Relaxed structures: Fm-3m LiCl(100) on Pa-3 PtP2(100)

5 cells of LiCl(100) on 2 of PtP2(100), with [031] along [011]; the film is strained by +0.5% and +0.5% in the plane and −0.1% along its normal. The learned potential PET-MAD placed the film on the substrate, for up to three pairs of terminations. DFT then relaxed up to 6 Å on each side of the interface, with the rest of the substrate held and the rest of the film rigid, and the same atoms of each slab alone.

The interface (40 Cl, 40 Li, 64 P and 32 Pt atoms), relaxed in r2SCAN+rVV10:
176
Lattice="5.7128 5.7128 0 -5.7128 5.7128 0 0 0 56" pbc="T T F"
P -0.693 0.727 7.159
P -2.164 3.588 7.164
P 3.548 3.588 7.164
P -0.693 6.44 7.159
Pt -0.045 2.86 7.84
Pt -2.813 5.716 7.842
Pt 2.9 5.716 7.842
Pt -0.045 8.573 7.84
P 2.221 2.241 8.262
P -5.08 5.098 8.264
P 0.633 5.098 8.264
P 2.221 7.954 8.262
P -0.634 2.217 9.985
P -2.221 5.073 9.988
P 3.492 5.073 9.988
P -0.634 7.93 9.985
Pt 2.852 2.851 10.597
Pt -5.708 5.709 10.598
Pt 0.004 5.709 10.598
Pt 2.852 8.563 10.597
P 0.638 3.492 11.204
P -3.494 6.349 11.205
P 2.219 6.349 11.205
P 0.638 9.205 11.204
P -0.628 0.628 12.81
P -2.229 3.484 12.81
P 3.484 3.484 12.81
P -0.628 6.341 12.81
Pt 0 2.856 13.438
Pt -2.856 5.713 13.438
Pt 2.856 5.713 13.438
Pt 0 8.569 13.438
P 2.228 2.229 14.066
P -5.085 5.085 14.066
P 0.628 5.085 14.066
P 2.228 7.941 14.066
P -0.628 2.228 15.666
P -2.229 5.085 15.666
P 3.484 5.085 15.666
P -0.628 7.941 15.666
Pt 0 0 16.294
Pt -2.856 2.856 16.294
Pt 2.856 2.856 16.294
Pt 0 5.713 16.294
P 0.628 3.484 16.922
P -3.484 6.341 16.922
P 2.228 6.341 16.922
P 0.628 9.197 16.922
P -0.628 0.628 18.523
P -2.229 3.484 18.523
P 3.484 3.484 18.523
P -0.628 6.341 18.523
Pt 0 2.856 19.151
Pt -2.856 5.713 19.151
Pt 2.856 5.713 19.151
Pt 0 8.569 19.151
P 2.228 2.229 19.778
P -5.085 5.085 19.778
P 0.628 5.085 19.778
P 2.228 7.941 19.778
P -0.628 2.228 21.379
P -2.229 5.085 21.379
P 3.484 5.085 21.379
P -0.628 7.941 21.379
Pt 0 0 22.007
Pt -2.856 2.856 22.007
Pt 2.856 2.856 22.007
Pt 0 5.713 22.007
P 0.628 3.484 22.635
P -3.484 6.341 22.635
P 2.228 6.341 22.635
P 0.628 9.197 22.635
P -0.637 0.646 24.238
P -2.228 3.504 24.245
P 3.493 3.502 24.238
P -0.638 6.357 24.246
Pt -0.013 2.869 24.862
Pt -2.855 5.729 24.881
Pt 2.866 5.724 24.854
Pt -0.01 8.584 24.872
P 2.224 2.233 25.477
P -5.09 5.092 25.494
P 0.634 5.085 25.474
P 2.221 7.943 25.483
P 3.486 5.191 27.137
P -0.645 2.336 27.151
P -2.241 5.209 27.184
P -0.628 8.063 27.163
Pt 0.029 0.091 27.586
Pt -2.897 2.968 27.573
Pt 2.815 2.957 27.566
Pt 0.027 5.835 27.563
P 0.706 3.732 28.183
P 2.168 6.566 28.223
P -3.575 6.561 28.285
P 0.674 9.386 28.318
Cl 4.826 5.77 31.033
Cl -3.057 4.542 31.185
Li -4.212 6.847 31.249
Cl -1.969 8.054 31.156
Li 0.303 9.161 31.184
Cl 0.284 3.389 31.33
Li -2.019 2.253 31.381
Li 2.555 4.585 31.39
Li -0.844 5.696 31.414
Cl 1.369 6.837 31.368
Li -3.147 4.56 33.749
Li 4.875 5.712 33.743
Cl -4.272 6.832 33.743
Li -1.983 8.013 33.729
Cl 0.282 9.178 33.744
Cl -1.998 2.263 33.803
Li 0.292 3.397 33.79
Cl 2.595 4.563 33.796
Cl -0.878 5.713 33.818
Li 1.405 6.869 33.802
Li -1.998 2.282 36.31
Cl 0.288 3.425 36.31
Cl -3.14 4.567 36.31
Li 2.573 4.567 36.31
Li -0.855 5.71 36.31
Cl 4.858 5.71 36.31
Li -4.283 6.852 36.31
Cl 1.43 6.852 36.31
Cl -1.998 7.995 36.31
Li 0.287 9.137 36.31
Cl -1.998 2.282 38.848
Li 0.288 3.425 38.848
Li -3.14 4.567 38.848
Cl 2.573 4.567 38.848
Cl -0.855 5.71 38.848
Li 4.858 5.71 38.848
Cl -4.283 6.852 38.848
Li 1.43 6.852 38.848
Li -1.998 7.995 38.848
Cl 0.287 9.137 38.848
Li -1.998 2.282 41.385
Cl 0.288 3.425 41.385
Cl -3.14 4.567 41.385
Li 2.573 4.567 41.385
Li -0.855 5.71 41.385
Cl 4.858 5.71 41.385
Li -4.283 6.852 41.385
Cl 1.43 6.852 41.385
Cl -1.998 7.995 41.385
Li 0.287 9.137 41.385
Cl -1.998 2.282 43.923
Li 0.288 3.425 43.923
Li -3.14 4.567 43.923
Cl 2.573 4.567 43.923
Cl -0.855 5.71 43.923
Li 4.858 5.71 43.923
Cl -4.283 6.852 43.923
Li 1.43 6.852 43.923
Li -1.998 7.995 43.923
Cl 0.287 9.137 43.923
Cl 0.287 3.424 46.433
Cl -3.141 4.566 46.433
Cl 4.857 5.709 46.433
Cl 1.429 6.851 46.433
Cl -1.998 7.994 46.433
Li -1.988 2.29 46.499
Li 2.582 4.575 46.499
Li -0.845 5.718 46.499
Li -4.273 6.861 46.499
Li 0.297 9.146 46.499
Li 0.291 3.431 48.857
Li -3.137 4.573 48.857
Li 4.861 5.716 48.857
Li 1.433 6.858 48.857
Li -1.995 8.001 48.857
Cl -1.995 2.282 49.031
Cl 2.575 4.568 49.031
Cl -0.853 5.71 49.031
Cl -4.28 6.853 49.031
Cl 0.29 9.138 49.031

The strained slab of Fm-3m LiCl(100) alone (40 Cl and 40 Li atoms), relaxed in r2SCAN+rVV10:
80
Lattice="5.7128 5.7128 0 -5.7128 5.7128 0 0 0 32" pbc="T T F"
Cl 0.276 3.41 7.083
Cl -3.148 4.556 7.087
Cl 4.846 5.697 7.086
Cl 1.419 6.842 7.089
Cl -2.011 7.987 7.086
Li -2.001 2.281 7.269
Li 2.578 4.578 7.267
Li -0.87 5.7 7.268
Li -4.287 6.852 7.273
Li 0.287 9.131 7.271
Li 0.278 3.419 9.603
Li -3.146 4.565 9.611
Li 4.846 5.7 9.61
Li 1.422 6.848 9.614
Li -2.009 7.991 9.604
Cl -2.01 2.272 9.683
Cl 2.562 4.556 9.684
Cl -0.866 5.7 9.684
Cl -4.294 6.843 9.687
Cl 0.276 9.126 9.683
Li -2.009 2.272 12.196
Cl 0.276 3.414 12.196
Cl -3.151 4.557 12.196
Li 2.562 4.557 12.196
Li -0.866 5.7 12.196
Cl 4.847 5.7 12.196
Li -4.294 6.842 12.196
Cl 1.419 6.842 12.196
Cl -2.009 7.985 12.196
Li 0.276 9.127 12.196
Cl -2.009 2.272 14.734
Li 0.276 3.414 14.734
Li -3.151 4.557 14.734
Cl 2.562 4.557 14.734
Cl -0.866 5.7 14.734
Li 4.847 5.7 14.734
Cl -4.294 6.842 14.734
Li 1.419 6.842 14.734
Li -2.009 7.985 14.734
Cl 0.276 9.127 14.734
Li -2.009 2.272 17.271
Cl 0.276 3.414 17.271
Cl -3.151 4.557 17.271
Li 2.562 4.557 17.271
Li -0.866 5.7 17.271
Cl 4.847 5.7 17.271
Li -4.294 6.842 17.271
Cl 1.419 6.842 17.271
Cl -2.009 7.985 17.271
Li 0.276 9.127 17.271
Cl -2.009 2.272 19.809
Li 0.276 3.414 19.809
Li -3.151 4.557 19.809
Cl 2.562 4.557 19.809
Cl -0.866 5.7 19.809
Li 4.847 5.7 19.809
Cl -4.294 6.842 19.809
Li 1.419 6.842 19.809
Li -2.009 7.985 19.809
Cl 0.276 9.127 19.809
Cl 0.275 3.414 22.319
Cl -3.152 4.556 22.319
Cl 4.846 5.699 22.319
Cl 1.418 6.841 22.319
Cl -2.01 7.984 22.319
Li -1.999 2.28 22.385
Li 2.571 4.565 22.385
Li -0.856 5.708 22.385
Li -4.284 6.85 22.385
Li 0.286 9.135 22.385
Li 0.279 3.42 24.743
Li -3.148 4.563 24.743
Li 4.85 5.706 24.743
Li 1.422 6.848 24.743
Li -2.006 7.991 24.743
Cl -2.006 2.272 24.917
Cl 2.564 4.557 24.917
Cl -0.864 5.7 24.917
Cl -4.292 6.843 24.917
Cl 0.279 9.128 24.917
